Tetragonal CsZn4N2As from first principles

This crystal was built from CsZn4P2As (P4/mmm; itself a constructed crystal) by replacing P by N.

How was it computed?
Structure relaxed by PBEsol in the program VASP. Also run on that structure: the hybrid HSE06 (VASP). Relaxed separately: the machine-learned potential PET-OMat-S and MS0 (VASP).

Computing times, on virtual CPUs of a shared Intel Xeon server
Method | k-points | One run
PBEsol (VASP) | 9×9×4 | 1.9 min on 1 CPU
MS0 (VASP) | 9×9×4 | 2.8 min on 4 CPUs
HSE06 (VASP) | 8×8×4 | 12 min on 16 CPUs
PET-OMat-S | n/a | under 1 s on 1 CPU
One run is the wall time to compute the 8-atom cell from scratch, at fixed geometry with those k-points, plus any analysis of its bands, orbitals and charges, which differs between methods. HSE06 (VASP) takes its exact exchange from every second k-point along each axis.

MS0 is the first meta-GGA “made simple”. MS0 typically makes a semiconductor's gap 0.6 eV too narrow.

What does the calculation predict?
Band gap (eV): PBEsol gives 0.00, HSE06 gives 0.25, MS0 gives 0.00
Formation energy (eV/atom): PBEsol gives 0.037, PET-OMat-S gives 0.054, MS0 gives 0.104
Volume per atom (Å³): PBEsol gives 17.13, PET-OMat-S gives 18.05, MS0 gives 17.61
Bulk modulus (GPa): PBEsol gives 58
Shear modulus (GPa): PBEsol gives 26
Debye temperature from elasticity (K): PBEsol gives 267

It has no band gap in PBEsol. The hybrid B3LYP in the program VASP has no result, as it failed a test of convergence.

What is known of its stability?
At 0 K, PET-OMat-S finds it unstable, with imaginary vibration at the zone centre (down to 27i cm⁻¹). In PBEsol it is unstable against its elements.

Where are the atoms?
The crystal is tetragonal (P4/mmm). Its primitive cell in extended XYZ format, in Å:
8
Lattice="3.7628 0 0 0 3.7628 0 0 0 9.6777" pbc="T T T"
N 1.881 1.881 2.214
N 1.881 1.881 7.463
Zn 0 1.881 3.096
Zn 0 1.881 6.582
Zn 1.881 0 3.096
Zn 1.881 0 6.582
As 0 0 4.839
Cs 0 0 0